Relaxed structures from a DFT study of these cases:
- tetrakis(dimethylamido)zirconium adsorbed on hydroxylated monoclinic ZrO2(-111), with 4.5 bridging OH per nm²
- the reaction O-H* + Zr(NMe2)4 → O-Zr(NMe2)3* + HNMe2 (Zr(NMe2)4 = tetrakis(dimethylamido)zirconium) on hydroxylated monoclinic ZrO2(-111), with 4.5 bridging OH per nm²
- the reaction Zr(NMe2)4 → Zr(NMe2)3* + NMe2* (with further changes of bonds; Zr(NMe2)4 = tetrakis(dimethylamido)zirconium) on hydroxylated monoclinic ZrO2(-111), with 4.5 bridging OH per nm²

They can include metastable forms and reference structures, such as a clean host or a free molecule. Learned potentials proposed many of the starting structures, and made any amorphous part.

A slab (C8H36N4O78Zr37), relaxed in r2SCAN+rVV10 with the first 45 atoms held:
163
Lattice="11.9703 0 0 -4.9808 11.1149 0 0 0 32.5" pbc="T T F"
H 0.136 2.003 6.001
H 6.455 5.707 6.001
H 0.808 9.414 6
H 7.439 2.71 6.131
H 1.79 6.416 6.131
H -3.862 10.115 6.135
O -0.314 2.757 6.399
O 6.005 6.461 6.4
O 0.357 10.167 6.4
O 7.946 3.331 6.665
O 2.297 7.037 6.664
O -3.355 10.739 6.665
O 10.665 0.424 7.316
O 5.014 4.129 7.315
O -0.636 7.834 7.316
O 4.15 0.677 7.63
O 8.146 0.699 7.563
Zr 9.684 2.355 7.648
O -1.501 4.382 7.631
O 2.496 4.404 7.561
Zr 4.033 6.059 7.648
O -3.154 8.109 7.562
O 4.819 8.087 7.63
Zr -1.617 9.764 7.648
Zr 3.741 2.632 8.046
Zr -1.91 6.337 8.046
Zr 4.411 10.042 8.046
Zr 6.226 0.108 8.101
Zr 0.575 3.813 8.1
Zr 6.894 7.518 8.101
O 1.75 2.014 8.175
O 8.07 5.719 8.178
O 2.42 9.424 8.178
Zr 0.501 0.4 8.405
Zr 6.821 4.106 8.405
Zr 1.17 7.811 8.405
O 5.89 2.14 8.743
O 0.24 5.845 8.743
O 6.559 9.55 8.743
O -0.659 2.231 9.026
O 5.661 5.936 9.027
O 0.01 9.641 9.027
O 8.57 3.07 9.241
O 2.919 6.775 9.241
O -2.731 10.48 9.24
O 3.8 3.023 9.97
O -1.859 6.708 9.988
O 4.471 10.427 9.999
O 6.695 0.188 10.319
O 1.019 3.902 10.307
O 7.355 7.604 10.336
O 0.24 0.315 10.549
O 6.567 4.018 10.546
O 0.916 7.733 10.545
Zr 5.568 2.022 10.83
Zr -0.092 5.74 10.838
Zr 6.211 9.459 10.893
O 4.248 0.464 11.001
O 4.912 7.874 11.008
O -1.403 4.167 11.056
Zr -0.282 2.338 11.182
Zr 6.041 6.043 11.164
Zr 0.396 9.755 11.161
Zr -2.678 10.964 11.247
Zr 8.625 3.542 11.273
Zr 2.971 7.267 11.258
O 9.745 1.73 11.432
O 4.092 5.436 11.412
O -1.561 9.136 11.401
Zr 2.769 3.876 11.547
Zr 8.468 0.136 11.617
Zr -2.877 7.575 11.584
O 1.78 1.883 11.849
O 8.111 5.555 11.897
O 2.461 9.293 11.9
O 7.304 1.983 12.094
O 1.64 5.701 12.094
O -3.99 9.414 12.128
O 4.507 2.883 12.389
O -1.105 6.604 12.432
O 5.23 10.301 12.503
O -0.247 2.764 13.236
O 6.097 6.559 13.182
O 0.445 10.226 13.179
O 3.329 7.331 13.381
O -2.312 11.076 13.382
O 8.987 3.606 13.506
O 8.164 0.099 13.745
O 2.442 3.764 13.652
O -3.22 7.454 13.684
Zr 1.541 1.764 13.979
Zr 7.839 5.474 14.015
Zr 2.172 9.193 14.025
O 6.528 3.91 14.161
O 0.258 0.181 14.326
Zr 7.676 2.086 14.276
Zr 4.546 3.271 14.316
Zr 2.134 5.797 14.312
O 0.937 7.588 14.269
Zr -3.537 9.499 14.312
Zr -1.059 6.98 14.363
Zr 5.261 10.688 14.59
O 5.757 1.496 14.664
O 4.175 5.228 14.798
Zr 4.973 7.242 14.76
O -1.467 8.918 14.756
Zr -0.668 10.966 14.78
Zr -1.239 3.632 14.887
O 0.192 5.213 14.864
O 6.522 8.886 14.877
O 3.984 9.12 15.033
O 3.309 1.782 15.119
O -2.329 5.464 15.079
O 9.714 1.611 15.223
O 0.56 2.604 15.683
O 1.099 10.048 15.729
O 6.705 6.236 15.765
O 2.972 6.834 16.037
O -2.533 10.559 16.02
O 7.877 2.926 16.264
H 1.082 3.13 16.292
H 7.214 6.883 16.266
H 1.622 10.649 16.318
H 2.05 0.234 16.401
H 2.489 7.578 16.417
H 7.192 3.523 16.577
H 0.059 0.835 16.833
H 5.803 2.093 16.959
N 5.307 10.762 16.998
H 7.349 10.235 17.142
N -1.605 3.584 17.295
H 8.72 4.937 17.254
H 5.628 8.705 17.326
Zr 9.166 1.579 17.401
H 3.938 9.218 17.44
C 6.69 11.077 17.382
H 5.071 0.648 17.642
H -1.696 5.69 17.585
N 7.189 0.702 17.747
C 4.958 9.513 17.666
C 5.899 1.371 17.763
C 9.667 4.791 17.766
H 0.307 4.313 17.902
H 0.11 2.549 18.033
C -0.403 3.502 18.138
H 11.778 0.15 18.457
H 1.447 9.993 18.527
H 5.713 1.874 18.726
H 9.489 4.744 18.846
H 5.08 9.581 18.755
C 2.141 10.801 18.802
H 3.112 10.364 19.007
H 8.048 2.926 19.129
H -0.667 3.607 19.198
N 9.57 1.472 19.43
H 6.751 0.118 19.743
C 8.622 2.441 19.94
H 10.943 0.065 20.161
C 10.265 0.839 20.517
H 9.11 3.26 20.491
H 7.876 1.982 20.606
H 10.857 1.559 21.104
H 9.561 0.361 21.218

A slab (C8H36N4O78Zr37), relaxed in r2SCAN+rVV10 with the first 45 atoms held:
163
Lattice="11.9703 0 0 -4.9808 11.1149 0 0 0 32.5" pbc="T T F"
H 0.136 2.003 6.001
H 6.455 5.707 6.001
H 0.808 9.414 6
H 7.439 2.71 6.131
H 1.79 6.416 6.131
H -3.862 10.115 6.135
O -0.314 2.757 6.399
O 6.005 6.461 6.4
O 0.357 10.167 6.4
O 7.946 3.331 6.665
O 2.297 7.037 6.664
O -3.355 10.739 6.665
O 10.665 0.424 7.316
O 5.014 4.129 7.315
O -0.636 7.834 7.316
O 4.15 0.677 7.63
O 8.146 0.699 7.563
Zr 9.684 2.355 7.648
O -1.501 4.382 7.631
O 2.496 4.404 7.561
Zr 4.033 6.059 7.648
O -3.154 8.109 7.562
O 4.819 8.087 7.63
Zr -1.617 9.764 7.648
Zr 3.741 2.632 8.046
Zr -1.91 6.337 8.046
Zr 4.411 10.042 8.046
Zr 6.226 0.108 8.101
Zr 0.575 3.813 8.1
Zr 6.894 7.518 8.101
O 1.75 2.014 8.175
O 8.07 5.719 8.178
O 2.42 9.424 8.178
Zr 0.501 0.4 8.405
Zr 6.821 4.106 8.405
Zr 1.17 7.811 8.405
O 5.89 2.14 8.743
O 0.24 5.845 8.743
O 6.559 9.55 8.743
O -0.659 2.231 9.026
O 5.661 5.936 9.027
O 0.01 9.641 9.027
O 8.57 3.07 9.241
O 2.919 6.775 9.241
O -2.731 10.48 9.24
O 3.795 3.003 9.982
O -1.865 6.695 9.99
O 4.467 10.428 9.997
O 6.692 0.19 10.318
O 1.021 3.898 10.308
O 7.353 7.597 10.34
O 0.243 0.318 10.546
O 6.571 4.014 10.543
O 0.914 7.727 10.543
Zr 5.571 2.021 10.84
Zr -0.093 5.734 10.838
Zr 6.205 9.463 10.899
O 4.249 0.471 11.035
O 4.917 7.873 11.032
O -1.405 4.167 11.079
Zr -0.272 2.336 11.171
Zr 6.042 6.035 11.157
Zr 0.395 9.752 11.157
Zr -2.682 10.961 11.248
Zr 8.619 3.53 11.283
Zr 2.97 7.258 11.251
O 9.744 1.734 11.427
O 4.083 5.437 11.381
O -1.57 9.135 11.389
Zr 8.469 0.144 11.618
Zr 2.777 3.871 11.566
Zr -2.881 7.572 11.589
O 1.79 1.877 11.862
O 8.104 5.537 11.92
O 2.464 9.291 11.89
O 7.293 1.978 12.122
O 1.64 5.691 12.1
O -3.995 9.418 12.127
O 4.575 2.96 12.415
O -1.096 6.621 12.427
O 5.229 10.327 12.492
O -0.232 2.752 13.212
O 6.078 6.46 13.184
O 0.426 10.175 13.169
O 3.313 7.314 13.369
O -2.343 11.071 13.39
O 8.916 3.588 13.531
O 8.171 0.081 13.746
O 2.439 3.743 13.666
O -3.243 7.45 13.678
Zr 1.517 1.758 14.005
Zr 7.811 5.473 14.045
Zr 2.16 9.17 14.002
Zr 2.144 5.781 14.315
O 0.944 7.58 14.321
Zr -3.565 9.486 14.321
O 0.245 0.175 14.386
Zr 7.688 2.01 14.37
Zr 4.561 3.239 14.363
Zr -1.056 6.983 14.358
O 5.7 1.431 14.592
O 6.608 3.838 14.615
Zr 5.243 10.689 14.603
Zr 4.96 7.258 14.746
O -1.482 8.912 14.746
O 6.46 8.869 14.733
Zr -1.255 3.641 14.818
O 0.205 5.199 14.834
O 4.18 5.205 14.796
Zr -0.703 10.948 14.759
O -2.326 5.479 15.03
O 3.952 9.114 15.011
O 3.288 1.786 15.144
O 9.774 1.699 15.209
O 0.499 2.59 15.735
O 1.088 10.06 15.732
O 6.664 6.334 15.77
O 3.021 6.825 16.034
O -2.54 10.551 16.019
H 1.647 10.779 16.072
H 1.056 3.219 16.203
H 6.389 5.56 16.275
H 2.065 0.231 16.413
O 7.658 1.421 16.448
H 2.559 7.579 16.419
H 6.848 1.565 16.945
H 8.048 3.883 16.877
N 5.254 10.629 16.975
N 10.169 3.744 17.118
H 6.836 9.224 17.117
H -4.638 10.923 17.101
H 8.86 5.422 17.16
H 3.271 9.936 17.311
C 8.863 4.363 17.43
H 4.515 8.708 17.512
C 6.577 10.233 17.464
Zr 9.625 1.605 17.585
H -0.85 5.574 17.586
H 0.197 4.158 17.715
C 4.287 9.772 17.67
H 0.711 2.073 17.92
C -0.816 4.515 17.879
H 6.865 0.071 18.45
H 8.631 4.292 18.498
H 6.614 10.239 18.557
H 4.315 9.947 18.756
C 0.494 1.783 18.948
H 6.049 1.54 19.039
H -1.012 4.456 18.957
N 11.054 1.496 19.128
N 8.181 1.587 19.116
H 1.114 0.901 19.174
C 6.924 0.877 19.184
H 0.836 2.59 19.615
H 6.785 0.413 20.172
C 8.251 2.524 20.22
H 9.208 3.047 20.234
H 7.448 3.279 20.167
C 10.879 0.933 20.453
H 11.544 0.068 20.605
H 9.855 0.601 20.605
H 11.133 1.659 21.242
H 8.14 2.017 21.191

A slab (C8H36N4O78Zr37), relaxed in r2SCAN+rVV10 with the first 45 atoms held:
163
Lattice="11.9703 0 0 -4.9808 11.1149 0 0 0 32.5" pbc="T T F"
H 0.136 2.003 6.001
H 6.455 5.707 6.001
H 0.808 9.414 6
H 7.439 2.71 6.131
H 1.79 6.416 6.131
H -3.862 10.115 6.135
O -0.314 2.757 6.399
O 6.005 6.461 6.4
O 0.357 10.167 6.4
O 7.946 3.331 6.665
O 2.297 7.037 6.664
O -3.355 10.739 6.665
O 10.665 0.424 7.316
O 5.014 4.129 7.315
O -0.636 7.834 7.316
O 4.15 0.677 7.63
O 8.146 0.699 7.563
Zr 9.684 2.355 7.648
O -1.501 4.382 7.631
O 2.496 4.404 7.561
Zr 4.033 6.059 7.648
O -3.154 8.109 7.562
O 4.819 8.087 7.63
Zr -1.617 9.764 7.648
Zr 3.741 2.632 8.046
Zr -1.91 6.337 8.046
Zr 4.411 10.042 8.046
Zr 6.226 0.108 8.101
Zr 0.575 3.813 8.1
Zr 6.894 7.518 8.101
O 1.75 2.014 8.175
O 8.07 5.719 8.178
O 2.42 9.424 8.178
Zr 0.501 0.4 8.405
Zr 6.821 4.106 8.405
Zr 1.17 7.811 8.405
O 5.89 2.14 8.743
O 0.24 5.845 8.743
O 6.559 9.55 8.743
O -0.659 2.231 9.026
O 5.661 5.936 9.027
O 0.01 9.641 9.027
O 8.57 3.07 9.241
O 2.919 6.775 9.241
O -2.731 10.48 9.24
O 3.796 3.019 10
O -1.852 6.71 9.981
O 4.456 10.404 9.987
O 6.682 0.187 10.339
O 1.044 3.893 10.319
O 7.341 7.603 10.306
O 0.247 0.321 10.543
O 6.562 4.025 10.544
O 0.919 7.718 10.544
Zr -0.076 5.725 10.842
Zr 6.227 9.438 10.836
Zr 5.532 2.055 10.897
O 4.247 0.463 11.029
O -1.4 4.175 11.023
O 4.914 7.871 11.078
Zr -0.274 2.345 11.159
Zr 8.62 3.559 11.244
Zr 6.049 6.041 11.174
Zr 0.391 9.739 11.156
Zr 2.968 7.229 11.284
Zr -2.68 10.964 11.252
O 9.732 1.729 11.395
O 4.096 5.436 11.429
O -1.565 9.139 11.384
Zr 8.42 0.166 11.58
Zr 2.818 3.85 11.628
Zr -2.873 7.574 11.563
O 1.795 1.883 11.897
O 8.108 5.586 11.859
O 2.456 9.238 11.918
O 7.306 2.015 12.117
O 1.647 5.68 12.12
O -4.01 9.396 12.092
O -1.088 6.641 12.419
O 5.221 10.329 12.416
O 4.56 2.911 12.503
O -0.234 2.788 13.172
O 6.091 6.46 13.214
O 0.424 10.173 13.185
O 8.968 3.675 13.385
O -2.339 11.019 13.367
O 3.29 7.282 13.543
O 8.061 0.052 13.664
O -3.21 7.454 13.663
O 2.52 3.79 13.767
Zr 1.499 1.762 14.004
Zr 7.838 5.476 14.005
Zr 2.158 9.17 14.037
O 0.271 0.181 14.303
Zr 7.745 2.085 14.296
Zr -3.514 9.488 14.306
Zr 5.26 10.7 14.342
O 6.571 3.881 14.367
Zr 2.045 5.724 14.39
Zr -1.087 6.952 14.365
O 0.944 7.552 14.501
Zr 4.596 3.273 14.61
O 0.061 5.143 14.65
O 9.82 1.514 14.746
O 5.824 1.465 14.787
Zr -1.374 3.547 14.76
Zr 5.069 7.368 14.819
O -1.474 8.92 14.784
O 6.509 8.919 14.802
Zr -0.692 10.938 14.752
O 3.304 1.686 15.003
O 3.986 9.206 15.022
O -2.366 5.493 15.148
O 4.144 5.372 15.224
O 0.403 2.631 15.741
O 6.796 6.294 15.722
O 1.045 10.029 15.758
O 8.733 3.136 16.018
O -2.665 10.523 16.03
H 0.932 3.343 16.127
H 1.542 10.707 16.228
H 1.829 0.149 16.41
H 8.352 3.934 16.4
H 7.34 6.774 16.352
O 2.048 5.402 16.503
H 2.405 7.848 16.864
N 4.605 3.183 17.011
H 1.22 5.483 16.983
H 6.686 2.755 17.109
N 4.506 7.504 17.097
H 3.344 1.506 17.349
H 3.346 9.276 17.274
H 5.627 1.382 17.419
H 2.495 3.046 17.362
C 3.255 8.2 17.45
H 5.684 9.233 17.447
H 7.11 4.723 17.53
C 5.748 2.465 17.573
C 3.429 2.557 17.646
Zr 4.087 5.325 17.551
H 6.512 7.701 17.79
C 5.553 8.212 17.838
H 3.025 8.054 18.514
C 7.06 5.09 18.552
H 7.712 5.981 18.613
H 1.253 6.686 18.556
H 3.511 2.579 18.738
H 5.828 2.637 18.654
N 5.696 5.404 18.911
H 5.29 8.298 18.898
H 0.652 5.112 19.14
H 7.508 4.333 19.214
N 2.768 5.352 19.191
C 1.427 5.889 19.28
C 5.693 5.983 20.241
H 3.974 4.033 20.312
C 2.979 4.477 20.332
H 1.242 6.324 20.272
H 6.414 6.811 20.314
H 2.242 3.658 20.354
H 4.708 6.369 20.498
H 5.988 5.246 21.005
H 2.875 5.023 21.282

A slab (C8H36N4O78Zr37), relaxed in r2SCAN+rVV10 with the first 45 atoms held:
163
Lattice="11.9703 0 0 -4.9808 11.1149 0 0 0 32.5" pbc="T T F"
H 0.136 2.003 6.001
H 6.455 5.707 6.001
H 0.808 9.414 6
H 7.439 2.71 6.131
H 1.79 6.416 6.131
H -3.862 10.115 6.135
O -0.314 2.757 6.399
O 6.005 6.461 6.4
O 0.357 10.167 6.4
O 7.946 3.331 6.665
O 2.297 7.037 6.664
O -3.355 10.739 6.665
O 10.665 0.424 7.316
O 5.014 4.129 7.315
O -0.636 7.834 7.316
O 4.15 0.677 7.63
O 8.146 0.699 7.563
Zr 9.684 2.355 7.648
O -1.501 4.382 7.631
O 2.496 4.404 7.561
Zr 4.033 6.059 7.648
O -3.154 8.109 7.562
O 4.819 8.087 7.63
Zr -1.617 9.764 7.648
Zr 3.741 2.632 8.046
Zr -1.91 6.337 8.046
Zr 4.411 10.042 8.046
Zr 6.226 0.108 8.101
Zr 0.575 3.813 8.1
Zr 6.894 7.518 8.101
O 1.75 2.014 8.175
O 8.07 5.719 8.178
O 2.42 9.424 8.178
Zr 0.501 0.4 8.405
Zr 6.821 4.106 8.405
Zr 1.17 7.811 8.405
O 5.89 2.14 8.743
O 0.24 5.845 8.743
O 6.559 9.55 8.743
O -0.659 2.231 9.026
O 5.661 5.936 9.027
O 0.01 9.641 9.027
O 8.57 3.07 9.241
O 2.919 6.775 9.241
O -2.731 10.48 9.24
O 3.796 3.004 9.981
O -1.864 6.697 9.99
O 4.468 10.427 9.999
O 6.693 0.19 10.319
O 1.021 3.899 10.307
O 7.353 7.597 10.342
O 0.242 0.319 10.545
O 6.57 4.014 10.545
O 0.914 7.729 10.544
Zr 5.572 2.021 10.841
Zr -0.094 5.734 10.837
Zr 6.204 9.463 10.898
O 4.25 0.47 11.028
O 4.918 7.872 11.032
O -1.406 4.166 11.074
Zr -0.272 2.336 11.172
Zr 6.041 6.035 11.159
Zr 0.395 9.753 11.157
Zr -2.68 10.966 11.244
Zr 8.62 3.529 11.283
Zr 2.97 7.259 11.251
O 9.746 1.732 11.429
O 4.083 5.436 11.381
O -1.57 9.136 11.392
Zr 8.471 0.142 11.62
Zr 2.777 3.87 11.564
Zr -2.881 7.573 11.587
O 1.789 1.879 11.859
O 8.104 5.536 11.92
O 2.464 9.292 11.891
O 7.297 1.976 12.12
O 1.639 5.692 12.097
O -3.995 9.422 12.124
O 4.566 2.95 12.415
O -1.099 6.619 12.425
O 5.231 10.321 12.499
O -0.229 2.76 13.211
O 6.071 6.456 13.191
O 0.43 10.183 13.17
O 3.311 7.317 13.367
O -2.335 11.078 13.386
O 8.934 3.584 13.532
O 2.436 3.747 13.665
O -3.242 7.458 13.676
O 8.172 0.08 13.751
Zr 1.52 1.766 14.002
Zr 7.807 5.462 14.043
Zr 2.165 9.17 14.001
Zr 2.138 5.784 14.307
O 0.94 7.586 14.312
Zr -3.558 9.498 14.306
O 0.244 0.184 14.369
Zr 7.689 2.011 14.367
Zr 4.563 3.247 14.363
Zr -1.059 6.987 14.354
O 6.602 3.838 14.54
O 5.702 1.435 14.603
Zr 5.251 10.691 14.61
Zr -1.256 3.644 14.819
O 0.198 5.205 14.83
O 4.175 5.215 14.778
Zr 4.954 7.238 14.758
O -1.482 8.917 14.753
O 6.483 8.881 14.788
Zr -0.7 10.954 14.76
O -2.333 5.489 15.036
O 3.966 9.103 15.007
O 3.289 1.789 15.144
O 9.778 1.695 15.213
O 0.501 2.592 15.735
O 1.092 10.061 15.734
O 6.694 6.331 15.764
O 3.006 6.823 16.031
O -2.551 10.557 16.017
H 1.645 10.785 16.072
H 1.061 3.217 16.205
H 7.187 7.011 16.235
H 2.053 0.242 16.402
O 7.656 1.452 16.45
H 2.542 7.576 16.416
H 8.047 3.95 16.844
H 6.841 1.602 16.937
N 5.244 10.636 16.991
N 10.169 3.75 17.117
H -4.647 10.929 17.131
H 8.894 5.445 17.203
H 6.823 9.237 17.161
H 3.261 9.94 17.304
C 8.866 4.377 17.429
H 4.502 8.713 17.515
C 6.56 10.249 17.497
Zr 9.614 1.618 17.59
H -0.836 5.573 17.582
H 0.199 4.149 17.72
C 4.273 9.777 17.675
H 0.702 2.072 17.923
C -0.812 4.514 17.879
H 6.861 0.076 18.443
H 8.614 4.273 18.49
H 6.589 10.263 18.591
H 4.288 9.949 18.761
H 6.04 1.548 19.016
C 0.484 1.796 18.954
H -1.013 4.462 18.957
N 11.042 1.515 19.137
N 8.171 1.591 19.12
H 1.1 0.914 19.19
C 6.912 0.883 19.175
H 0.83 2.608 19.612
H 6.76 0.423 20.163
C 8.227 2.533 20.22
H 9.185 3.056 20.242
H 7.426 3.288 20.152
C 10.867 0.965 20.467
H 11.534 0.103 20.629
H 9.843 0.633 20.621
H 11.119 1.699 21.249
H 8.104 2.031 21.192

A slab (C8H36N4O78Zr37), relaxed in r2SCAN+rVV10 with the first 45 atoms held:
163
Lattice="11.9703 0 0 -4.9808 11.1149 0 0 0 32.5" pbc="T T F"
H 0.136 2.003 6.001
H 6.455 5.707 6.001
H 0.808 9.414 6
H 7.439 2.71 6.131
H 1.79 6.416 6.131
H -3.862 10.115 6.135
O -0.314 2.757 6.399
O 6.005 6.461 6.4
O 0.357 10.167 6.4
O 7.946 3.331 6.665
O 2.297 7.037 6.664
O -3.355 10.739 6.665
O 10.665 0.424 7.316
O 5.014 4.129 7.315
O -0.636 7.834 7.316
O 4.15 0.677 7.63
O 8.146 0.699 7.563
Zr 9.684 2.355 7.648
O -1.501 4.382 7.631
O 2.496 4.404 7.561
Zr 4.033 6.059 7.648
O -3.154 8.109 7.562
O 4.819 8.087 7.63
Zr -1.617 9.764 7.648
Zr 3.741 2.632 8.046
Zr -1.91 6.337 8.046
Zr 4.411 10.042 8.046
Zr 6.226 0.108 8.101
Zr 0.575 3.813 8.1
Zr 6.894 7.518 8.101
O 1.75 2.014 8.175
O 8.07 5.719 8.178
O 2.42 9.424 8.178
Zr 0.501 0.4 8.405
Zr 6.821 4.106 8.405
Zr 1.17 7.811 8.405
O 5.89 2.14 8.743
O 0.24 5.845 8.743
O 6.559 9.55 8.743
O -0.659 2.231 9.026
O 5.661 5.936 9.027
O 0.01 9.641 9.027
O 8.57 3.07 9.241
O 2.919 6.775 9.241
O -2.731 10.48 9.24
O 3.793 3.02 10
O -1.858 6.711 9.977
O 4.455 10.393 9.993
O 6.684 0.181 10.341
O 1.041 3.885 10.315
O 7.339 7.604 10.308
O 0.251 0.322 10.545
O 6.563 4.022 10.544
O 0.919 7.721 10.54
Zr -0.073 5.722 10.838
Zr 6.224 9.438 10.84
Zr 5.533 2.055 10.898
O 4.248 0.467 11.035
O -1.396 4.172 11.044
O 4.917 7.87 11.102
Zr -0.27 2.342 11.162
Zr 8.623 3.542 11.237
Zr 6.05 6.038 11.168
Zr 0.394 9.738 11.158
Zr 2.96 7.222 11.288
Zr -2.679 10.972 11.251
O 9.733 1.719 11.383
O 4.1 5.438 11.425
O -1.569 9.15 11.38
Zr 8.419 0.159 11.59
Zr 2.815 3.859 11.631
Zr -2.872 7.581 11.557
O 1.797 1.891 11.912
O 8.123 5.573 11.851
O 2.458 9.228 11.93
O 7.307 2.006 12.117
O 1.645 5.68 12.099
O -4.006 9.403 12.097
O -1.083 6.679 12.391
O 5.23 10.332 12.429
O 4.565 2.93 12.495
O -0.248 2.743 13.183
O 6.112 6.436 13.21
O 0.428 10.163 13.183
O 8.954 3.645 13.385
O -2.338 11.034 13.376
O 3.26 7.26 13.565
O 8.064 0.035 13.673
O -3.218 7.439 13.664
O 2.537 3.807 13.78
Zr 1.49 1.768 14.026
Zr 7.861 5.435 13.974
Zr 2.153 9.17 14.052
Zr 7.735 2.064 14.321
Zr -1.093 6.943 14.334
Zr -3.504 9.49 14.304
O 0.278 0.172 14.353
O 6.576 3.883 14.42
Zr 5.26 10.686 14.361
O 0.024 5.124 14.511
Zr 2.014 5.707 14.471
Zr 4.584 3.272 14.597
O 0.933 7.549 14.578
O 5.792 1.445 14.678
Zr -0.689 10.959 14.744
O 9.819 1.499 14.751
Zr -1.382 3.531 14.764
Zr 5.046 7.357 14.768
O -1.478 8.911 14.776
O 6.523 8.883 14.778
O 3.291 1.705 15.047
O 3.98 9.189 15.044
O -2.36 5.478 15.121
O 4.237 5.372 15.301
O 0.403 2.669 15.748
O 6.815 6.255 15.761
O 1.017 10.029 15.769
O 8.698 3.115 16.025
O -2.634 10.511 16.042
H 0.945 3.363 16.159
H 7.355 6.946 16.156
H 0.763 9.265 16.299
H 1.874 0.142 16.43
H 8.242 3.836 16.492
O 1.797 5.351 16.484
H 0.903 5.491 16.809
N 4.827 3.169 16.977
H 5.431 1.141 17.134
H 2.786 7.208 17.138
N 4.884 7.479 17.053
H 6.762 2.297 17.187
H 2.77 3.605 17.262
H 8.677 6.491 17.298
H 3.328 8.902 17.278
H 3.184 1.884 17.355
Zr 5.462 5.289 17.365
C 5.728 2.136 17.493
C 3.558 7.864 17.545
H 6.88 8.14 17.483
H 5.663 9.41 17.463
C 3.523 2.895 17.603
C 5.838 8.356 17.731
H 9.502 5.126 18.012
C 8.631 5.79 18.13
N 7.392 5.039 18.184
H 5.694 2.096 18.588
H 3.521 7.778 18.636
H 3.602 2.965 18.694
H 2.645 5.167 18.7
H 5.738 8.276 18.821
H 8.2 3.254 19
H 8.785 6.358 19.061
C 7.525 4.076 19.276
N 4.658 5.48 19.276
H 6.561 3.654 19.552
C 3.242 5.366 19.59
H 2.86 6.293 20.04
H 7.941 4.555 20.173
H 6.4 6.2 20.217
H 3.058 4.562 20.319
C 5.351 6.008 20.435
H 4.897 6.953 20.772
H 5.298 5.313 21.288
